Relaxed structures: MgScBi

In MgScBi, every Mg atom was replaced by Zn, Cd or In. Each began in the structure of MgScBi, and the atoms and the lattice relaxed within its symmetry.

MgScBi (P4/nmm), relaxed in vdW-DF2 (VASP):
{"group": "P4/nmm", "origin": 2, "cell": {"a": 4.809, "c": 7.229}, "sites": [["Bi", "2c", 0.25, 0.25, 0.2764], ["Mg", "2c", 0.25, 0.25, 0.6963], ["Sc", "2a", 0.25, 0.75, 0]]}

MgScBi (P4/nmm), relaxed in LDA (SIESTA):
{"group": "P4/nmm", "origin": 2, "cell": {"a": 4.492, "c": 7.212}, "sites": [["Bi", "2c", 0.25, 0.25, 0.2822], ["Mg", "2c", 0.25, 0.25, 0.6899], ["Sc", "2a", 0.25, 0.75, 0]]}

ZnScBi (P4/nmm), relaxed in PBEsol (VASP):
{"group": "P4/nmm", "origin": 2, "cell": {"a": 4.512, "c": 6.689}, "sites": [["Bi", "2c", 0.25, 0.25, 0.3078], ["Sc", "2a", 0.25, 0.75, 0], ["Zn", "2c", 0.25, 0.25, 0.7254]]}

ZnScBi (P4/nmm), relaxed in vdW-DF2 (VASP):
{"group": "P4/nmm", "origin": 2, "cell": {"a": 4.865, "c": 6.815}, "sites": [["Bi", "2c", 0.25, 0.25, 0.2895], ["Sc", "2a", 0.25, 0.75, 0], ["Zn", "2c", 0.25, 0.25, 0.7295]]}

ZnScBi (P4/nmm), relaxed in LDA (SIESTA):
{"group": "P4/nmm", "origin": 2, "cell": {"a": 4.405, "c": 6.745}, "sites": [["Bi", "2c", 0.25, 0.25, 0.3126], ["Sc", "2a", 0.25, 0.75, 0], ["Zn", "2c", 0.25, 0.25, 0.7301]]}

CdScBi (P4/nmm), relaxed in PBEsol (VASP):
{"group": "P4/nmm", "origin": 2, "cell": {"a": 4.702, "c": 6.89}, "sites": [["Bi", "2c", 0.25, 0.25, 0.2834], ["Cd", "2c", 0.25, 0.25, 0.7119], ["Sc", "2a", 0.25, 0.75, 0]]}

CdScBi (P4/nmm), relaxed in vdW-DF2 (VASP):
{"group": "P4/nmm", "origin": 2, "cell": {"a": 5.011, "c": 7.103}, "sites": [["Bi", "2c", 0.25, 0.25, 0.2669], ["Cd", "2c", 0.25, 0.25, 0.7114], ["Sc", "2a", 0.25, 0.75, 0]]}

CdScBi (P4/nmm), relaxed in LDA (SIESTA):
{"group": "P4/nmm", "origin": 2, "cell": {"a": 4.62, "c": 6.872}, "sites": [["Bi", "2c", 0.25, 0.25, 0.289], ["Cd", "2c", 0.25, 0.25, 0.7172], ["Sc", "2a", 0.25, 0.75, 0]]}

InScBi (P4/nmm), relaxed in PBEsol (VASP):
{"group": "P4/nmm", "origin": 2, "cell": {"a": 4.689, "c": 7.063}, "sites": [["Bi", "2c", 0.25, 0.25, 0.2907], ["In", "2c", 0.25, 0.25, 0.7165], ["Sc", "2a", 0.25, 0.75, 0]]}

InScBi (P4/nmm), relaxed in vdW-DF2 (VASP):
{"group": "P4/nmm", "origin": 2, "cell": {"a": 5.004, "c": 7.315}, "sites": [["Bi", "2c", 0.25, 0.25, 0.2711], ["In", "2c", 0.25, 0.25, 0.7131], ["Sc", "2a", 0.25, 0.75, 0]]}

InScBi (P4/nmm), relaxed in LDA (SIESTA):
{"group": "P4/nmm", "origin": 2, "cell": {"a": 4.633, "c": 7.031}, "sites": [["Bi", "2c", 0.25, 0.25, 0.2926], ["In", "2c", 0.25, 0.25, 0.7171], ["Sc", "2a", 0.25, 0.75, 0]]}

InScBi (P4/nmm), held on the lattice of MgScBi, relaxed in r2SCAN (VASP):
{"group": "P4/nmm", "origin": 2, "cell": {"a": 4.593, "c": 7.247}, "sites": [["Bi", "2c", 0.25, 0.25, 0.2959], ["In", "2c", 0.25, 0.25, 0.7136], ["Sc", "2a", 0.25, 0.75, 0]]}

InScBi (P4/nmm), held on the lattice of MgScBi, relaxed in PBEsol (VASP):
{"group": "P4/nmm", "origin": 2, "cell": {"a": 4.541, "c": 7.234}, "sites": [["Bi", "2c", 0.25, 0.25, 0.2977], ["In", "2c", 0.25, 0.25, 0.715], ["Sc", "2a", 0.25, 0.75, 0]]}

InScBi (P4/nmm), held on the lattice of MgScBi, relaxed in vdW-DF2 (VASP):
{"group": "P4/nmm", "origin": 2, "cell": {"a": 4.809, "c": 7.229}, "sites": [["Bi", "2c", 0.25, 0.25, 0.2856], ["In", "2c", 0.25, 0.25, 0.7169], ["Sc", "2a", 0.25, 0.75, 0]]}

InScBi (P4/nmm), held on the lattice of MgScBi, relaxed in LDA (SIESTA):
{"group": "P4/nmm", "origin": 2, "cell": {"a": 4.493, "c": 7.212}, "sites": [["Bi", "2c", 0.25, 0.25, 0.2993], ["In", "2c", 0.25, 0.25, 0.7162], ["Sc", "2a", 0.25, 0.75, 0]]}
